Relaxed point defects in GeSiO4 (P3121)

Each is one defect in a periodic cell, named by the atoms that it adds and removes. Nearby atoms may have rearranged, and its site needn't be the most stable one. Unless it was free, the lattice is the bulk crystal's, which may come from another functional.

One O vacancy (Ge21O83Si21), relaxed in r2SCAN:
125
Lattice="-2.4745 4.2859 11.0598 0 17.1438 11.0598 -14.847 0 11.0598" pbc="T T T"
O -1.723 0.525 2.342
O -1.292 3.024 2.982
O -3.706 1.276 4.274
Si -3.619 2.318 5.518
Si -1.119 6.569 5.539
O -2.088 2.535 6.01
O -4.471 1.73 6.77
O -2 6.021 6.786
Ge -6.083 1.962 7.365
Ge -3.623 6.247 7.354
O -4.224 4.746 7.977
O -1.755 9.062 7.983
O -6.112 3.071 8.7
O -3.665 7.391 8.663
O -1.185 11.703 8.735
Si -5.179 4.291 9.208
Si -2.7 8.57 9.209
O -6.171 5.479 9.694
O -3.649 9.766 9.753
O -1.763 8.07 10.435
O -9.198 3.823 10.489
O -4.259 3.861 10.475
O -6.722 8.114 10.481
Ge -6.12 6.59 11.03
Ge -8.606 2.307 11.087
Ge -3.623 10.906 11.065
Ge -1.131 15.234 11.086
O -11.922 2.53 11.637
O -4.484 6.776 11.563
O -9.413 6.836 11.66
O -2.013 11.167 11.652
O -14.482 1.735 12.383
O -7.036 6.017 12.392
O -4.572 10.322 12.403
O -2.113 14.603 12.377
Si -3.653 6.228 12.836
Si -8.555 6.253 12.91
Si -6.101 10.538 12.904
Si -3.631 14.816 12.903
O -9.113 4.825 13.431
O -6.666 9.112 13.424
O -4.183 13.383 13.417
O -11.157 3.078 14.121
O -8.637 7.294 14.15
O -6.179 11.578 14.147
O -3.698 15.849 14.157
Ge -15.063 4.227 14.659
Ge -10.122 4.309 14.749
Ge -5.165 12.842 14.748
Ge -2.705 17.139 14.739
Ge -7.653 8.584 14.757
O -11.109 5.6 15.346
O -3.63 9.743 15.417
O -8.671 9.843 15.356
O -6.141 14.129 15.367
O -13.999 3.43 15.78
O -4.161 12.262 16.041
O -6.654 8.036 16.074
O -11.595 8.069 16.078
O -9.138 12.335 16.096
O -6.691 16.592 16.084
O -1.694 16.634 16.066
Si -11.023 6.643 16.586
Si -8.588 10.909 16.581
Si -6.095 15.178 16.603
O -14.449 6.831 17.103
O -9.497 6.852 17.091
O -12.006 11.125 17.124
O -7.049 11.095 17.076
O -9.517 15.328 17.081
O -4.583 15.441 17.127
O -11.873 6.06 17.841
O -9.432 10.317 17.845
O -14.393 10.364 17.87
O -6.947 14.58 17.853
Ge -13.483 6.275 18.436
Ge -11.037 10.54 18.447
Ge -8.559 14.8 18.441
Ge -3.631 14.866 18.465
O -14.091 4.753 18.994
O -6.712 17.61 19.028
O -11.641 9.033 19.056
O -9.204 13.327 19.07
O -8.617 15.963 19.731
O -13.547 7.383 19.77
O -11.091 11.665 19.777
Si -15.019 4.268 20.234
Si -12.587 8.581 20.295
Si -15.04 12.891 20.284
Si -10.145 12.866 20.311
Si -7.657 17.154 20.268
O -16.023 5.432 20.762
O -13.542 9.789 20.798
O -11.112 14.051 20.85
O -8.616 18.348 20.8
O -3.573 18.416 20.8
O -14.093 12.431 21.518
O -11.61 16.709 21.491
O -6.723 16.684 21.51
Ge -15.996 6.565 22.088
Ge -13.498 10.92 22.117
Ge -11.062 15.208 22.157
O -9.43 15.396 22.709
O -6.994 19.684 22.737
O -14.398 15.539 22.784
O -14.467 10.356 23.444
O -12.021 14.752 23.528
O -9.569 18.861 23.473
Si -15.987 10.587 23.952
Si -11.092 19.122 23.984
Si -13.537 15.005 24.064
O -16.565 9.153 24.437
O -14.084 13.546 24.536
O -11.72 17.769 24.589
O -16.041 11.625 25.196
O -13.658 16.044 25.303
Ge -15.062 12.913 25.82
Ge -12.729 17.384 26.005
O -16.107 14.14 26.453
Si -13.431 19.228 27.51
Si -16.003 15.202 27.674
O -14.405 18.668 28.681
Ge -15.949 19.043 29.411
O -16.593 17.578 30.066
O -15.89 20.163 30.74
